Relaxed surfaces of SrIn (Fdd2)

Miller indices refer to the conventional cell with roughly a = 10.1 Å, b = 26.0 Å, c = 8.4 Å. A slab's termination, or an adsorbate's site, needn't be the most stable one. Unless it was free, the lattice is the bulk crystal's, which may come from another functional.

A (010) slab (8 In and 8 Sr atoms), relaxed in r2SCAN:
16
Lattice="6.5667 0 0 -1.1804 6.4598 0 0 0 25.8715" pbc="T T F"
Sr 4.839 4.268 7.699
Sr 2.567 0.672 7.967
In 5.906 1.151 8.728
In 1.517 3.77 8.724
In 3.946 2.737 10.6
In -0.45 5.444 10.638
Sr 2.908 5.789 11.521
Sr 0.617 2.373 11.68
Sr 3.9 2.373 14.192
Sr -0.375 5.789 14.351
In 2.834 5.444 15.233
In 0.662 2.737 15.272
In 2.622 1.151 17.144
In 4.8 3.77 17.148
Sr 5.85 0.672 17.904
Sr 1.555 4.268 18.172
